Relaxed surfaces of Ti4SiN3 (P63/mmc)

Miller indices refer to the conventional cell with roughly a = 3.0 Å, c = 22.6 Å. A slab's termination, or an adsorbate's site, needn't be the most stable one. Unless it was free, the lattice is the bulk crystal's, which may come from another functional.

A (20-23) slab (48 N, 16 Si and 64 Ti atoms), relaxed in r2SCAN with the first 70 atoms held:
128
Lattice="2.9899 0 0 1.4949 45.6765 0 0 0 28.6034" pbc="T T F"
Ti 2.99 22.815 11.577
Ti 1.495 8.837 11.792
Ti 2.99 13.765 11.767
Ti 1.495 29.27 11.815
Ti 2.99 34.198 11.79
N 2.99 44.355 11.791
Ti 1.495 20.219 12.005
N 1.495 41.796 12.225
Si 2.99 27.135 12.323
Ti 1.495 2.235 12.405
N 2.99 7.502 12.438
N 1.495 12.474 12.42
N 1.495 32.826 12.429
Ti 2.99 17.74 12.453
Si 2.99 38.517 12.535
N 1.495 23.857 12.633
Ti 1.495 45.433 12.853
Ti 1.495 36.383 13.043
Ti 1.495 6.211 13.091
Ti 2.99 11.139 13.066
N 2.99 21.297 13.067
Ti 2.99 31.455 13.068
Ti 2.99 42.837 13.281
N 1.495 18.738 13.501
Si 2.99 4.077 13.599
N 1.495 9.768 13.705
Ti 2.99 24.854 13.681
N 1.495 30.12 13.714
N 2.99 35.092 13.696
Ti 1.495 40.359 13.729
Si 2.99 15.459 13.811
N 1.495 0.798 13.909
Ti 1.495 22.375 14.129
Ti 2.99 8.396 14.344
Ti 1.495 13.324 14.319
Ti 1.495 33.757 14.342
N 1.495 43.915 14.343
Ti 2.99 28.829 14.367
Ti 2.99 19.779 14.557
N 2.99 41.356 14.777
Si 1.495 26.695 14.874
Ti 2.99 1.795 14.957
N 1.495 7.062 14.99
N 2.99 12.034 14.972
Ti 1.495 17.3 15.005
N 2.99 32.386 14.981
Si 1.495 38.077 15.087
N 2.99 23.416 15.184
Ti 2.99 44.993 15.405
Ti 2.99 5.771 15.643
Ti 1.495 10.699 15.617
N 1.495 20.857 15.619
Ti 1.495 31.014 15.62
Ti 2.99 35.942 15.594
Ti 1.495 42.397 15.833
N 2.99 18.297 16.053
Si 1.495 3.636 16.15
Ti 1.495 24.413 16.232
N 1.495 34.652 16.248
N 2.99 9.327 16.257
N 2.99 29.68 16.265
Ti 2.99 39.918 16.281
Si 1.495 15.019 16.363
N 2.99 0.358 16.46
Ti 2.99 21.935 16.68
Ti 1.495 7.956 16.896
Ti 2.99 12.884 16.87
Ti 1.495 28.389 16.919
Ti 2.99 33.317 16.893
N 2.99 43.475 16.894
Ti 2.99 18.639 7.564
Si 2.99 39.354 7.628
Ti 1.495 37.228 8.12
Si 2.99 16.287 8.417
N 1.495 19.658 8.389
N 2.99 35.904 8.548
Ti 1.495 41.198 8.806
Ti 1.495 34.639 9.338
Ti 1.495 14.197 9.372
Ti 2.99 20.606 9.571
N 2.99 42.297 9.648
N 2.99 12.874 9.796
Ti 1.495 18.118 9.932
N 2.99 33.226 9.857
Si 1.495 38.944 10.021
N 2.99 24.403 10.344
Ti 2.99 36.809 10.535
Ti 1.495 11.6 10.6
N 1.495 21.694 10.554
Ti 1.495 31.935 10.634
Ti 1.495 43.238 10.823
N 2.99 19.169 10.963
N 2.99 10.151 11.079
Ti 1.495 25.233 11.115
N 2.99 30.531 11.109
N 1.495 35.505 11.139
Ti 2.99 40.787 11.215
Si 1.495 15.906 11.251
N 2.99 1.389 11.645
Ti 1.495 19.395 16.984
N 1.495 40.838 17.367
Ti 1.495 1.35 17.496
N 2.99 6.644 17.546
Si 2.99 26.216 17.514
N 1.495 11.63 17.581
N 1.495 32.016 17.604
N 1.495 22.967 17.762
Ti 1.495 44.578 17.946
Ti 2.99 10.217 18.053
Ti 2.99 30.584 18.071
Ti 1.495 5.337 18.157
N 2.99 20.352 18.188
Ti 2.99 42.012 18.26
Si 2.99 3.165 18.76
N 1.495 8.936 18.83
Ti 2.99 23.96 18.823
N 1.495 29.331 18.883
Ti 1.495 21.403 19.018
N 2.99 45.594 19.034
Ti 2.99 7.531 19.34
Ti 2.99 28.027 19.331
N 1.495 42.975 19.455
Si 1.495 25.907 19.844
Ti 2.99 0.918 20.089
N 1.495 6.273 20.14
Ti 2.99 44.033 20.284
Ti 2.99 4.967 20.58
Si 1.495 2.859 21.107
